Relaxed point defects in Mn5Al8 (R3m)

Each is one defect in a periodic cell, named by the atoms that it adds and removes. Nearby atoms may have rearranged, and its site needn't be the most stable one. Unless it was free, the lattice is the bulk crystal's, which may come from another functional.

One Mn vacancy (Al64Mn39, net moment 31.8 μB), relaxed in r2SCAN:
103
Lattice="-6.3807 11.0517 0 -0.0183 -7.3784 10.5119 0.1513 29.5585 -10.4799" pbc="T T T"
Al -1.314 30.402 -8.403
Mn -4.009 34.557 -8.172
Mn -3.984 31.955 -7.065
Al -2.091 28.213 -7.017
Mn -6.223 35.769 -7.009
Al -4.632 29.512 -6.365
Al -2.28 25.41 -6.335
Al -4.901 33.989 -5.861
Al 0.108 20.533 -5.837
Al -1.295 22.965 -5.814
Mn -4.02 27.15 -5.553
Mn -4.034 24.566 -4.441
Mn -6.258 28.427 -4.449
Al -2.173 20.842 -4.323
Al -4.013 31.923 -4.349
Al -6.241 35.809 -4.333
Al -4.737 22.098 -3.76
Al -2.342 18.017 -3.719
Al -2.282 26.331 -3.681
Al -3.849 29.054 -3.683
Al -6.255 33.213 -3.643
Al -1.314 15.596 -3.208
Al -6.295 24.208 -3.197
Al -4.93 26.621 -3.248
Al 0.107 19.555 -3.116
Al -2.154 23.451 -3.087
Mn -4.076 19.742 -2.932
Mn -4.079 17.186 -1.809
Mn -6.299 21.04 -1.821
Mn -1.385 21.273 -1.811
Al -2.221 13.478 -1.703
Al -4.035 24.555 -1.702
Al -6.276 28.441 -1.729
Al -2.364 10.673 -1.163
Al -4.753 14.725 -1.107
Al -3.873 21.685 -1.115
Al 0.083 14.801 -1.029
Al -2.305 18.933 -1.02
Al -1.374 8.229 -0.58
Al -6.339 16.823 -0.558
Al -4.964 19.251 -0.618
Al -2.183 16.09 -0.491
Al -6.303 23.233 -0.481
Al -3.974 27.139 -0.515
Mn -4.139 12.342 -0.319
Mn 0.102 19.563 -0.309
Mn -2.153 23.447 -0.32
Al 0.122 22.13 0.038
Mn -4.078 9.808 0.763
Mn -6.329 13.64 0.8
Mn -1.429 13.926 0.795
Mn -2.108 20.927 0.755
Mn -4.818 25.015 0.845
Mn -6.263 27.645 0.831
Al -2.293 6.129 0.917
Al 0.062 9.996 0.91
Al -4.051 17.208 0.909
Al -2.417 3.27 1.498
Al -2.321 11.583 1.486
Al -3.91 14.31 1.507
Al -3.925 22.656 1.508
Al 0.043 7.401 1.599
Al -4.942 7.516 1.675
Al -1.285 18.651 1.703
Al -4.91 11.897 2.081
Al -4.026 19.784 2.115
Al -2.214 8.706 2.162
Al -6.342 15.838 2.151
Mn 0.04 12.167 2.29
Mn -2.186 16.089 2.296
Mn 0.078 14.798 2.632
Mn -1.494 6.523 3.42
Mn -2.162 13.492 3.382
Al 0.009 2.601 3.544
Al -4.19 9.709 3.462
Mn -4.814 17.612 3.453
Mn -6.313 20.178 3.465
Al 0.001 -0.026 4.13
Al -1.56 11.063 4.143
Al -2.404 4.191 4.163
Al -3.973 6.866 4.197
Al -3.94 15.256 4.153
Al -0.007 -2.654 4.72
Al -2.257 1.301 4.775
Al -4.077 12.38 4.77
Mn 0.003 4.796 4.902
Mn -2.258 8.681 4.917
Mn 0.052 7.401 5.256
Mn -1.515 -0.907 6.003
Mn -2.167 6.109 6.022
Mn -4.889 10.178 6.029
Mn 0.02 1.655 6.062
Al -1.523 3.656 6.755
Al -3.966 7.857 6.808
Al -4.099 4.972 7.365
Mn -0.031 -2.622 7.545
Mn -2.294 1.274 7.54
Mn 0.009 -0.009 7.886
Mn -0.017 -5.623 8.643
Mn -2.201 -1.276 8.643
Mn -4.858 2.745 8.641
Al -1.581 -3.711 9.407
Al -4.019 0.404 9.473

One Al vacancy (Al63Mn40, net moment 29.6 μB), relaxed in r2SCAN:
103
Lattice="-6.3807 11.0517 0 -0.0183 -7.3784 10.5119 0.1513 29.5585 -10.4799" pbc="T T T"
Al -1.238 30.37 -8.362
Al -6.221 39.001 -8.362
Mn -3.99 34.536 -8.134
Mn -6.266 33.221 -7.841
Mn -3.996 31.967 -7.02
Mn -6.217 35.814 -7.02
Al -2.108 28.254 -6.907
Al -2.284 25.416 -6.298
Al -4.653 29.521 -6.298
Al -1.275 22.989 -5.787
Al -6.251 31.608 -5.787
Al -4.889 34.016 -5.824
Mn -4.027 27.146 -5.514
Mn 0.071 14.776 -5.223
Mn -4.033 24.575 -4.401
Mn -6.257 28.426 -4.401
Al -2.188 20.84 -4.323
Al -3.975 31.929 -4.321
Al -6.239 35.852 -4.321
Al -2.32 18.025 -3.679
Al -4.691 22.134 -3.679
Al -2.29 26.34 -3.637
Al -3.857 29.053 -3.637
Al -6.254 33.228 -3.623
Al -1.315 15.597 -3.168
Al -6.292 24.217 -3.168
Al -4.932 26.623 -3.207
Al -2.141 23.475 -3.071
Al -6.264 30.615 -3.071
Mn -4.065 19.756 -2.897
Mn -4.07 17.186 -1.78
Mn -6.294 21.037 -1.78
Mn -1.396 21.297 -1.786
Al -2.214 13.457 -1.678
Al -4.034 24.552 -1.679
Al -6.277 28.437 -1.679
Al -2.372 10.624 -1.061
Al -4.746 14.737 -1.061
Al 0.085 14.784 -0.999
Al -2.319 18.963 -1.03
Al -3.879 21.665 -1.03
Al -1.344 8.2 -0.55
Al -6.332 16.84 -0.55
Al -4.969 19.234 -0.588
Al -3.99 27.167 -0.473
Al -2.182 16.086 -0.449
Al -6.302 23.222 -0.449
Mn -4.115 12.36 -0.267
Mn 0.089 19.55 -0.273
Mn -2.167 23.457 -0.273
Mn -0.003 -0.002 0.05
Mn -1.438 13.906 0.825
Mn -2.084 20.9 0.83
Al -2.248 6.07 0.945
Mn -4.121 9.808 0.855
Al 0.06 9.992 0.946
Mn -6.328 13.63 0.855
Al -4.078 17.159 0.946
Mn -4.792 24.992 0.865
Mn -6.275 27.561 0.865
Al -2.412 3.233 1.56
Al -4.786 7.347 1.56
Al 0.043 7.392 1.637
Al -2.358 11.582 1.589
Al -3.91 14.27 1.589
Al -1.467 18.46 1.592
Al -3.889 22.654 1.592
Al -5.001 11.848 2.082
Al -2.235 8.703 2.197
Al -6.342 15.816 2.197
Al -4.022 19.781 2.167
Mn 0.05 12.17 2.33
Mn -2.197 16.062 2.33
Mn -2.116 13.514 3.426
Mn -1.489 6.508 3.457
Mn 0.063 9.131 3.494
Mn -4.822 17.593 3.494
Al -4.155 9.797 3.582
Al -6.355 13.606 3.582
Al -2.395 4.171 4.213
Al -3.966 6.892 4.213
Al -1.518 11.084 4.215
Al -3.922 15.247 4.215
Al -2.209 1.279 4.739
Al -6.377 8.499 4.739
Al -4.097 12.37 4.712
Mn 0.014 4.765 4.956
Mn -2.247 8.682 4.956
Mn -1.536 -0.887 6.055
Mn -2.167 6.117 6.058
Mn -4.859 10.22 6.078
Mn -6.34 12.785 6.078
Al -1.553 3.69 6.842
Al -3.961 7.861 6.842
Al -4.109 4.995 7.385
Mn -0.029 -2.59 7.56
Mn -2.257 1.27 7.56
Mn -6.356 11.066 7.887
Mn -0.015 -5.659 8.731
Mn -2.208 -1.275 8.679
Mn -4.908 2.817 8.731
Al -1.585 -3.701 9.458
Al -3.998 0.478 9.458
